Relaxed crystal structures

MgAs2 (I4122), relaxed in r2SCAN:
{"group": "I4_122", "cell": {"a": 7.936, "c": 4.602}, "sites": [["Mg", "4b", 0, 0, 0.5], ["As", "8f", 0.0564, 0.25, 0.125]]}

NaYMg2S4 (P-3m1), relaxed in r2SCAN:
{"group": "P-3m1", "cell": {"a": 3.968, "c": 13.36}, "sites": [["Y", "1a", 0, 0, 0], ["Na", "1b", 0, 0, 0.5], ["S", "2d", "1/3", "2/3", 0.1106], ["Mg", "2d", "1/3", "2/3", 0.2931], ["S", "2d", "2/3", "1/3", 0.3618]]}

KYMg2S4 (P-3m1), relaxed in r2SCAN:
{"group": "P-3m1", "cell": {"a": 4.005, "c": 14.051}, "sites": [["Y", "1a", 0, 0, 0], ["K", "1b", 0, 0, 0.5], ["S", "2d", "1/3", "2/3", 0.1039], ["Mg", "2d", "1/3", "2/3", 0.2776], ["S", "2d", "2/3", "1/3", 0.3416]]}

KYMg2Se4 (P-3m1), relaxed in r2SCAN:
{"group": "P-3m1", "cell": {"a": 4.18, "c": 14.693}, "sites": [["Y", "1a", 0, 0, 0], ["K", "1b", 0, 0, 0.5], ["Se", "2d", "1/3", "2/3", 0.1047], ["Mg", "2d", "1/3", "2/3", 0.279], ["Se", "2d", "2/3", "1/3", 0.3443]]}

KYMg4Se6 (P-3m1), relaxed in r2SCAN:
{"group": "P-3m1", "cell": {"a": 4.194, "c": 21.478}, "sites": [["Y", "1a", 0, 0, 0], ["K", "1b", 0, 0, 0.5], ["Se", "2d", "1/3", "2/3", 0.0714], ["Mg", "2d", "1/3", "2/3", 0.1908], ["Se", "2d", "2/3", "1/3", 0.2298], ["Mg", "2d", "2/3", "1/3", 0.349], ["Se", "2d", "1/3", "2/3", 0.3937]]}

KYMg4Se4S2 (P-3m1), relaxed in r2SCAN:
{"group": "P-3m1", "cell": {"a": 4.129, "c": 21.111}, "sites": [["Y", "1a", 0, 0, 0], ["K", "1b", 0, 0, 0.5], ["Se", "2d", "1/3", "2/3", 0.074], ["Mg", "2d", "1/3", "2/3", 0.1954], ["S", "2d", "2/3", "1/3", 0.2291], ["Mg", "2d", "2/3", "1/3", 0.3443], ["Se", "2d", "1/3", "2/3", 0.3913]]}

KLuMg6Se4S4 (P-3m1), relaxed in r2SCAN:
{"group": "P-3m1", "cell": {"a": 4.081, "c": 27.553}, "sites": [["Lu", "1a", 0, 0, 0], ["K", "1b", 0, 0, 0.5], ["Se", "2d", "1/3", "2/3", 0.0552], ["Mg", "2d", "1/3", "2/3", 0.1483], ["S", "2d", "2/3", "1/3", 0.1754], ["Mg", "2d", "2/3", "1/3", 0.2639], ["S", "2d", "1/3", "2/3", 0.2912], ["Mg", "2d", "1/3", "2/3", 0.3796], ["Se", "2d", "2/3", "1/3", 0.4164]]}

KLuMg6Se2S6 (P-3m1), relaxed in r2SCAN:
{"group": "P-3m1", "cell": {"a": 4.022, "c": 27.338}, "sites": [["Lu", "1a", 0, 0, 0], ["K", "1b", 0, 0, 0.5], ["Se", "2d", "1/3", "2/3", 0.0566], ["Mg", "2d", "1/3", "2/3", 0.1503], ["S", "2d", "2/3", "1/3", 0.1789], ["Mg", "2d", "2/3", "1/3", 0.2682], ["S", "2d", "1/3", "2/3", 0.297], ["Mg", "2d", "1/3", "2/3", 0.3861], ["S", "2d", "2/3", "1/3", 0.4188]]}

KLuMg6S8 (P-3m1), relaxed in r2SCAN:
{"group": "P-3m1", "cell": {"a": 3.99, "c": 26.96}, "sites": [["Lu", "1a", 0, 0, 0], ["K", "1b", 0, 0, 0.5], ["S", "2d", "1/3", "2/3", 0.0523], ["Mg", "2d", "1/3", "2/3", 0.143], ["S", "2d", "2/3", "1/3", 0.1728], ["Mg", "2d", "2/3", "1/3", 0.2634], ["S", "2d", "1/3", "2/3", 0.2933], ["Mg", "2d", "1/3", "2/3", 0.3837], ["S", "2d", "2/3", "1/3", 0.4174]]}

KLuMg6S8 (R-3m), relaxed in r2SCAN:
{"group": "R-3m", "cell": {"a": 3.994, "c": 80.957}, "sites": [["Lu", "3a", 0, 0, 0], ["K", "3b", 0, 0, 0.5], ["S", "6c", 0, 0, 0.316], ["Mg", "6c", 0, 0, 0.2857], ["S", "6c", 0, 0, 0.0576], ["Mg", "6c", 0, 0, 0.0877], ["S", "6c", 0, 0, 0.2356], ["Mg", "6c", 0, 0, 0.2055], ["S", "6c", 0, 0, 0.1391]]}

KLuMg6S8 (Fm-3m), relaxed in r2SCAN:
{"group": "Fm-3m", "cell": {"a": 10.763}, "sites": [["Lu", "4a", 0, 0, 0], ["K", "4b", 0.5, 0.5, 0.5], ["Mg", "24d", 0, 0.25, 0.25], ["S", "8c", 0.25, 0.25, 0.25], ["S", "24e", 0.2409, 0, 0]]}
